Relaxed surfaces of Mg2Cd8Be10Se15S5 (Pc)

Miller indices refer to the conventional cell with roughly a = 14.7 Å, b = 7.9 Å, c = 14.4 Å, beta = 91.8°. A slab's termination, or an adsorbate's site, needn't be the most stable one. Unless it was free, the lattice is the bulk crystal's, which may come from another functional.

A (010) slab (40 Be, 32 Cd, 8 Mg, 20 S and 60 Se atoms), relaxed in r2SCAN+rVV10:
160
Lattice="14.4097 0 0 -0.5044 14.7624 0 0 0 28.6886" pbc="T T F"
Se 8.066 11.095 7.014
Se 5.47 2.047 7.096
Se 11.239 4.954 7.055
S 2.276 7.854 7.223
Se 13.802 14.151 7.262
Se 11.609 10.147 7.432
Se 2.927 13.073 7.445
Se 9.013 1.159 7.546
Se 5.852 7.112 7.461
S 0.193 4.103 7.718
Cd 6.081 9.646 7.745
Cd 9.122 3.701 7.76
Be 9.537 9.786 7.839
Cd 11.775 12.679 7.826
Cd 3.343 0.836 7.896
Be 3.774 6.732 7.879
Be 0.861 12.748 7.91
Be 6.934 0.758 7.976
Be 12.657 3.67 8.034
Mg 0.469 6.473 7.953
Se 9.028 8.088 9.111
Se 0.317 11.038 9.134
Se 3.324 5.027 9.164
Cd 11.031 6.369 9.247
S 12.12 2.133 9.296
Cd 5.369 3.389 9.332
Be 7.054 6.929 9.31
Cd 2.316 9.333 9.259
Be 12.769 9.885 9.296
Cd 7.94 12.377 9.296
Be 4.112 12.917 9.319
S 5.97 14.028 9.3
Be 10.186 1.123 9.446
Be 1.373 3.834 9.392
Mg 14.083 0.619 9.497
Se 7.582 4.757 9.596
Se 13.29 7.696 9.562
Se 4.539 10.695 9.598
S 1.874 1.805 9.725
Se 10.201 13.692 9.68
S 9.023 1.832 11.14
Se 11.732 10.671 11.136
Se 2.966 13.696 11.101
Se 0.351 4.742 11.202
Se 6.088 7.673 11.198
Mg 6.867 0.573 11.379
Be 3.072 1.157 11.368
Be 8.603 3.916 11.419
Cd 3.802 6.365 11.402
Be -0.097 6.938 11.403
Be 5.608 9.865 11.385
Cd 0.719 12.338 11.409
Be 11.374 12.907 11.411
Cd 12.488 3.465 11.464
Cd 9.503 9.275 11.457
Se 7.528 11.013 11.541
S 4.966 2.145 11.559
Se 10.498 5.149 11.57
Se 1.821 8.08 11.571
S 13.191 14.012 11.558
S 7.357 4.281 13.082
Cd 10.211 0.982 13.234
Se 1.765 1.304 13.161
Se 13.096 7.171 13.243
Se 4.324 10.156 13.164
Se 10.054 13.147 13.163
Be 14.141 0.344 13.297
Be 5.442 3.331 13.252
Mg 7.266 6.742 13.303
Cd 12.886 9.784 13.32
Be 8.017 12.235 13.318
Cd 4.127 12.774 13.27
Cd 1.429 3.876 13.436
Be 11.004 6.353 13.389
Be 2.323 9.185 13.429
Se 6.501 13.875 13.508
Se 12.624 1.979 13.612
Se 3.847 4.908 13.574
S 9.488 7.847 13.593
Se 0.832 10.88 13.597
Se 5.419 1.979 15.076
Se 11.052 4.908 15.114
S 2.284 7.847 15.096
Se 8.037 10.88 15.092
Se 13.706 13.875 15.181
Cd 8.634 3.876 15.253
Be 3.799 6.353 15.299
Be 9.527 9.185 15.259
Be 6.936 0.344 15.392
Be 12.647 3.331 15.437
Mg 0.061 6.742 15.385
Se 5.891 7.171 15.445
Cd 5.681 9.784 15.368
Be 0.812 12.235 15.371
Cd 11.331 12.774 15.418
Cd 3.006 0.982 15.454
Se 8.969 1.304 15.527
Se 11.528 10.156 15.525
Se 2.85 13.147 15.525
S 0.152 4.281 15.606
S 12.171 2.145 17.13
Se 3.293 5.149 17.119
Se 9.026 8.08 17.118
Se 0.323 11.013 17.148
S 5.987 14.012 17.13
Cd 5.283 3.465 17.224
Cd 2.299 9.275 17.231
Mg 14.072 0.573 17.31
Be 10.277 1.157 17.321
Be 1.398 3.916 17.269
Cd 11.006 6.365 17.286
Be 7.108 6.938 17.285
Be 12.812 9.865 17.303
Cd 7.924 12.338 17.279
Be 4.17 12.907 17.278
S 1.819 1.832 17.549
Se 7.556 4.742 17.486
Se 13.293 7.673 17.49
Se 4.527 10.671 17.553
Se 10.171 13.696 17.588
S 9.079 1.805 18.963
Se 2.996 13.692 19.009
Se 0.378 4.757 19.093
Se 6.085 7.696 19.127
Se 11.744 10.695 19.09
Mg 6.878 0.619 19.192
Be 2.981 1.123 19.243
Be 8.578 3.834 19.297
S 4.915 2.133 19.392
Cd 12.574 3.389 19.356
Cd 3.826 6.369 19.442
Be -0.151 6.929 19.378
Cd 9.521 9.333 19.43
Be 5.564 9.885 19.393
Cd 0.735 12.377 19.392
Be 11.316 12.917 19.37
S 13.175 14.028 19.389
Se 10.529 5.027 19.525
Se 1.823 8.088 19.578
Se 7.522 11.038 19.554
Be 14.139 0.758 20.713
Be 5.452 3.67 20.655
Mg 7.674 6.473 20.735
Cd 10.548 0.836 20.792
Be 10.979 6.732 20.81
Be 2.332 9.786 20.849
Be 8.066 12.748 20.778
Cd 1.917 3.701 20.929
Cd 13.285 9.646 20.944
Cd 4.57 12.679 20.862
S 7.398 4.103 20.971
Se 1.808 1.159 21.142
Se 13.056 7.112 21.227
Se 10.132 13.073 21.244
Se 4.404 10.147 21.257
Se 6.597 14.151 21.426
S 9.481 7.854 21.466
Se 12.675 2.047 21.592
Se 4.035 4.954 21.634
Se 0.862 11.095 21.675

A (010) slab (40 Be, 32 Cd, 8 Mg, 20 S and 60 Se atoms), relaxed in r2SCAN+rVV10:
160
Lattice="14.4097 0 0 -0.5044 14.7624 0 0 0 28.7297" pbc="T T F"
Se 0.443 4.724 7.041
Se 3.165 13.696 7.004
Se 11.869 10.62 7.07
Se 6.305 7.62 7.158
S 9.073 1.901 7.307
Se 1.765 8.148 7.504
Se 7.484 11.088 7.471
Se 10.364 5.254 7.553
S 4.965 2.223 7.675
S 13.16 13.962 7.671
Cd 12.539 3.931 7.828
Cd 3.949 6.826 7.784
Cd 0.913 12.785 7.823
Be 3.501 0.871 7.915
Mg 6.976 0.989 7.935
Be 0.264 6.666 7.885
Be 6.017 9.59 7.905
Cd 9.611 9.704 7.903
Be 11.724 12.583 7.919
Be 8.877 3.751 8.024
Se 1.766 1.315 9.16
Se 4.324 10.134 9.157
Se 10.03 13.151 9.15
Cd 10.262 1.001 9.327
Cd 1.412 3.913 9.346
S 7.336 4.312 9.26
Se 13.086 7.164 9.292
Cd 12.91 9.798 9.32
Be 7.98 12.184 9.323
Cd 4.138 12.766 9.262
Be 14.111 0.316 9.354
Be 5.399 3.336 9.373
Be 10.935 6.322 9.416
Mg 7.292 6.775 9.357
Be 2.278 9.13 9.424
Se 12.653 2.021 9.647
Se 3.827 4.948 9.613
Se 6.506 13.856 9.644
S 9.504 7.886 9.702
Se 0.856 10.891 9.657
S 2.272 7.844 11.138
Se 8.033 10.883 11.148
Se 5.409 1.995 11.221
Se 11.043 4.91 11.189
Se 13.704 13.91 11.29
Cd 8.627 3.881 11.438
Be 3.793 6.35 11.354
Mg 0.051 6.727 11.449
Be 9.539 9.204 11.363
Cd 5.665 9.79 11.412
Be 0.816 12.249 11.436
Be 6.935 0.35 11.516
Cd 2.978 0.994 11.494
Be 12.653 3.325 11.495
Se 5.892 7.177 11.524
Cd 11.309 12.811 11.452
Se 8.977 1.302 11.639
S 0.174 4.26 11.61
Se 11.546 10.186 11.561
Se 2.868 13.155 11.563
Se 3.293 5.114 13.135
S 12.16 2.14 13.189
Se 9.021 8.08 13.196
Cd 2.305 9.306 13.246
Se 0.317 11.016 13.189
S 5.985 14.014 13.239
Be 1.4 3.905 13.297
Cd 7.94 12.362 13.329
Mg 14.079 0.595 13.446
Cd 5.29 3.459 13.392
Cd 11.007 6.384 13.352
Be 7.108 6.94 13.378
Be 12.813 9.876 13.353
Be 4.168 12.918 13.353
Be 10.261 1.17 13.455
Se 13.281 7.694 13.526
S 1.839 1.841 13.613
Se 7.538 4.761 13.643
Se 4.522 10.69 13.592
Se 10.179 13.715 13.654
S 9.044 1.841 15.117
Se 0.333 4.761 15.087
Se 11.727 10.69 15.138
Se 2.974 13.715 15.076
Se 6.076 7.694 15.203
Mg 6.874 0.595 15.283
Be 3.056 1.17 15.275
Cd 12.495 3.459 15.338
Be 8.604 3.905 15.433
Cd 3.802 6.384 15.378
Be -0.097 6.94 15.351
Be 5.608 9.876 15.377
Cd 0.735 12.362 15.401
Be 11.372 12.918 15.377
S 4.955 2.14 15.541
Se 1.817 8.08 15.534
Cd 9.51 9.306 15.483
Se 7.522 11.016 15.541
S 13.19 14.014 15.491
Se 10.497 5.114 15.595
Se 1.772 1.302 17.091
S 7.379 4.26 17.12
Be 14.14 0.35 17.214
Cd 10.183 0.994 17.236
Be 5.448 3.325 17.235
Se 13.097 7.177 17.205
Se 4.341 10.186 17.169
Se 10.073 13.155 17.167
Cd 1.422 3.881 17.291
Mg 7.256 6.727 17.281
Cd 12.869 9.79 17.317
Be 8.021 12.249 17.293
Cd 4.104 12.811 17.277
Be 10.998 6.35 17.376
Be 2.334 9.204 17.367
Se 6.499 13.91 17.44
Se 12.614 1.995 17.509
Se 3.839 4.91 17.54
S 9.477 7.844 17.592
Se 0.828 10.883 17.582
S 2.299 7.886 19.028
Se 5.448 2.021 19.083
Se 11.032 4.948 19.117
Se 8.061 10.891 19.073
Se 13.71 13.856 19.086
Be 3.73 6.322 19.314
Be 9.483 9.13 19.306
Be 6.906 0.316 19.375
Cd 3.057 1.001 19.403
Be 12.604 3.336 19.357
Cd 8.617 3.913 19.384
Mg 0.087 6.775 19.373
Se 5.881 7.164 19.437
Cd 5.705 9.798 19.409
Be 0.775 12.184 19.407
S 0.131 4.312 19.47
Cd 11.343 12.766 19.468
Se 8.971 1.315 19.57
Se 11.529 10.134 19.573
Se 2.826 13.151 19.579
Be 1.672 3.751 20.706
Be 10.705 0.871 20.815
Mg 14.18 0.989 20.794
Be 7.469 6.666 20.844
Be 13.221 9.59 20.824
Cd 2.406 9.704 20.827
Be 4.519 12.583 20.811
Cd 5.335 3.931 20.902
Cd 11.153 6.826 20.946
Cd 8.118 12.785 20.907
S 12.17 2.223 21.055
S 5.956 13.962 21.059
Se 3.16 5.254 21.176
Se 8.969 8.148 21.226
Se 0.279 11.088 21.259
S 1.868 1.901 21.423
Se 13.51 7.62 21.572
Se 7.648 4.724 21.688
Se 4.665 10.62 21.66
Se 10.37 13.696 21.725

A (20-1) slab (40 Be, 32 Cd, 8 Mg, 20 S and 60 Se atoms), relaxed in r2SCAN+rVV10 with the first 80 atoms held:
160
Lattice="7.8948 0 0 0 31.9323 0 0 0 25.9154" pbc="T T F"
S 4.697 3.874 10.538
Se 4.667 10.129 10.521
Mg 4.852 6.377 10.633
Se 4.729 16.553 10.591
Se 4.785 22.952 10.644
Se 4.72 29.397 10.599
Cd 4.952 0.064 10.694
Cd 4.965 12.743 10.67
Cd 4.933 25.576 10.728
Be 1.014 12.737 10.797
Cd 5.038 19.162 10.775
Be 0.92 25.597 10.763
Be 1.044 6.428 10.853
Se 1.193 10.508 10.944
Se 1.185 16.981 10.944
Be 0.91 19.202 10.882
S 1.252 29.792 10.924
Be 1.089 31.928 10.866
Se 1.226 4.186 10.959
Se 1.117 23.365 11.011
S 2.783 7.329 11.633
Se 2.757 20.173 11.643
Se 2.704 26.622 11.633
S 2.789 0.968 11.701
Be 3.039 3.099 11.688
Se 2.765 13.755 11.672
Cd 6.822 3.234 11.812
Be 2.946 9.444 11.778
Be 2.955 15.979 11.819
Be 2.962 22.392 11.795
Be 2.919 28.859 11.834
Cd 6.845 9.533 11.871
Cd 6.899 15.939 11.935
Cd 6.964 28.846 11.855
Se 7.145 0.629 12.036
Se 7.036 6.915 11.966
Se 7.146 13.342 12.018
Mg 6.876 22.341 12.032
S 7.154 19.857 12.064
Se 7.09 26.221 12.057
Se 3.227 3.741 13.852
Se 3.166 10.164 13.922
Se 3.175 23.008 13.93
S 3.198 29.417 13.869
Cd 2.929 6.354 14.001
Se 3.11 16.563 13.975
Cd 2.943 25.607 14.025
Mg 3.042 31.921 13.964
Be 6.881 6.348 14.128
Cd 2.857 12.773 14.106
Cd 2.962 19.187 14.058
Be 6.974 19.208 14.094
Be 6.851 0.039 14.184
Be 6.984 12.813 14.213
Be 6.806 25.539 14.197
Se 6.701 4.12 14.275
Se 6.71 10.592 14.275
Se 6.778 16.977 14.342
S 6.643 23.403 14.255
Se 6.669 29.729 14.29
S 5.112 0.94 14.963
Se 5.13 7.366 15.003
Se 5.138 13.784 14.974
Se 5.191 20.233 14.964
S 5.106 26.512 15.031
Be 4.856 28.642 15.018
Be 4.949 3.056 15.109
Be 4.94 9.591 15.15
Be 4.932 16.004 15.126
Cd 1.073 28.778 15.143
Cd 1.049 3.145 15.202
Cd 0.931 22.457 15.186
Be 4.976 22.47 15.165
Se 0.859 0.526 15.296
Se 0.748 6.953 15.349
Cd 0.996 9.551 15.266
S 0.74 13.468 15.395
Mg 1.019 15.952 15.363
Se 0.804 19.832 15.388
Se 0.749 26.173 15.367
Se 3.165 3.69 7.077
Se 3.151 16.299 7.087
S 3.154 10.095 7.214
Se 3.133 22.85 7.153
Se 3.064 29.137 7.188
Se 6.616 10.491 7.35
Se 6.66 16.819 7.378
Se 6.694 23.354 7.417
Se 6.751 29.66 7.534
S 6.62 4.25 7.623
Cd 2.974 6.119 7.711
Mg 3.084 12.379 7.776
Cd 3.014 31.583 7.78
Cd 2.981 18.705 7.852
Cd 2.887 25.258 7.873
Be 6.753 12.487 7.999
Be 6.795 18.819 8.006
Be 6.728 6.163 8.064
Be 6.887 25.337 8.087
Be 6.874 31.674 8.077
Se 5.156 1.047 8.224
Se 5.115 26.551 8.244
Be 4.823 9.549 8.31
S 5.106 13.669 8.271
Se 5.111 20.129 8.26
Cd 0.946 3.367 8.437
S 5.078 7.34 8.36
Cd 0.973 9.705 8.406
Be 4.911 15.87 8.366
Be 4.915 22.463 8.411
Be 4.888 28.817 8.405
Be 4.914 3.374 8.451
Cd 0.96 15.966 8.481
Cd 0.953 22.407 8.52
Se 0.802 13.293 8.62
Mg 0.988 28.784 8.636
Se 0.81 0.692 8.733
Se 0.736 7.057 8.684
Se 0.729 19.751 8.7
S 0.713 26.248 8.76
Se 4.699 3.772 17.244
S 4.703 23.013 17.198
Se 4.644 29.296 17.17
Se 4.739 10.207 17.317
Se 4.707 16.655 17.282
Mg 4.855 25.551 17.349
Cd 4.886 0.031 17.386
Cd 4.977 19.289 17.449
Cd 4.907 6.436 17.497
Be 0.905 12.907 17.477
Cd 4.909 12.903 17.48
Be 0.961 31.925 17.527
Be 0.864 6.464 17.592
S 1.208 16.998 17.602
Be 1.059 19.238 17.581
Be 0.984 25.601 17.567
Se 1.145 4.155 17.703
Se 1.118 10.586 17.727
Se 1.209 23.32 17.692
Se 1.17 29.625 17.693
Be 2.959 22.05 17.794
Be 2.856 2.877 17.945
Be 2.858 9.321 17.943
Be 2.82 15.811 17.947
Be 2.855 28.303 17.873
Cd 6.882 22.041 18.112
Cd 6.882 28.299 18.064
Cd 6.923 2.759 18.175
Mg 6.935 9.202 18.164
Cd 6.988 15.755 18.21
S 2.788 20.16 18.333
S 2.764 26.395 18.308
Se 2.677 13.791 18.492
Se 2.718 0.878 18.552
Se 2.689 7.324 18.558
S 7.074 6.925 18.683
Se 6.996 25.875 18.74
Se 7.067 0.324 18.791
Se 7.095 13.313 18.845
Se 7.159 19.633 18.867
